Relaxed structures: Fm-3m Cu(110) on Im-3m Fe(110)

2 cells of Cu(110) on 3 of Fe(110), with [1-10] along [1-1-1]; the film is strained by −2.0% and −2.0% in the plane and +2.1% along its normal. The learned potential PET-MAD placed the film on the substrate, for up to three pairs of terminations. DFT then relaxed up to 6 Å on each side of the interface, with the rest of the substrate held and the rest of the film rigid, and the same atoms of each slab alone.

The interface (Cu20Fe18), relaxed in r2SCAN+rVV10:
38
Lattice="2.4725 0 0 0 6.9932 0 0 0 38.4" pbc="T T F"
Fe 0.824 1.165 7.428
Fe 0 3.497 7.428
Fe 1.648 5.828 7.428
Fe 0 0 9.446
Fe 1.648 2.331 9.446
Fe 0.824 4.662 9.446
Fe 0.824 1.165 11.465
Fe 0 3.497 11.465
Fe 1.648 5.828 11.465
Fe 0.001 0 13.491
Fe 1.651 2.326 13.477
Fe 0.825 4.667 13.478
Fe 0.84 1.166 15.509
Fe 0.003 3.497 15.472
Fe 1.639 5.827 15.511
Fe 0.008 0.001 17.538
Fe 1.751 2.377 17.502
Fe 0.728 4.617 17.508
Cu 1.078 1.277 19.479
Cu 1.426 5.717 19.483
Cu 2.457 3.491 19.851
Cu 0.017 0.004 21.161
Cu 1.179 2.106 21.831
Cu 1.145 4.89 21.818
Cu 2.224 0.011 23.428
Cu 2.35 3.509 23.42
Cu 1.053 1.76 24.661
Cu 1.054 5.255 24.662
Cu 2.292 0.011 25.968
Cu 2.292 3.508 25.968
Cu 1.056 1.759 27.229
Cu 1.056 5.256 27.229
Cu 2.296 0.011 28.491
Cu 2.296 3.508 28.491
Cu 1.059 1.758 29.797
Cu 1.059 5.255 29.797
Cu 2.295 0.009 30.975
Cu 2.295 3.506 30.975

The strained slab of Fm-3m Cu(110) alone (Cu20), relaxed in r2SCAN+rVV10:
20
Lattice="2.4725 0 0 0 6.9932 0 0 0 25.6" pbc="T T F"
Cu 1.068 1.757 7.072
Cu 1.068 5.252 7.072
Cu 2.304 0.008 8.256
Cu 2.304 3.504 8.258
Cu 1.069 1.756 9.567
Cu 1.069 5.253 9.567
Cu 2.305 0.008 10.841
Cu 2.305 3.504 10.841
Cu 1.069 1.756 12.15
Cu 1.069 5.253 12.15
Cu 2.305 0.008 13.436
Cu 2.305 3.505 13.436
Cu 1.069 1.756 14.697
Cu 1.069 5.253 14.697
Cu 2.309 0.008 15.959
Cu 2.309 3.505 15.959
Cu 1.072 1.755 17.265
Cu 1.072 5.251 17.265
Cu 2.308 0.006 18.443
Cu 2.308 3.503 18.443
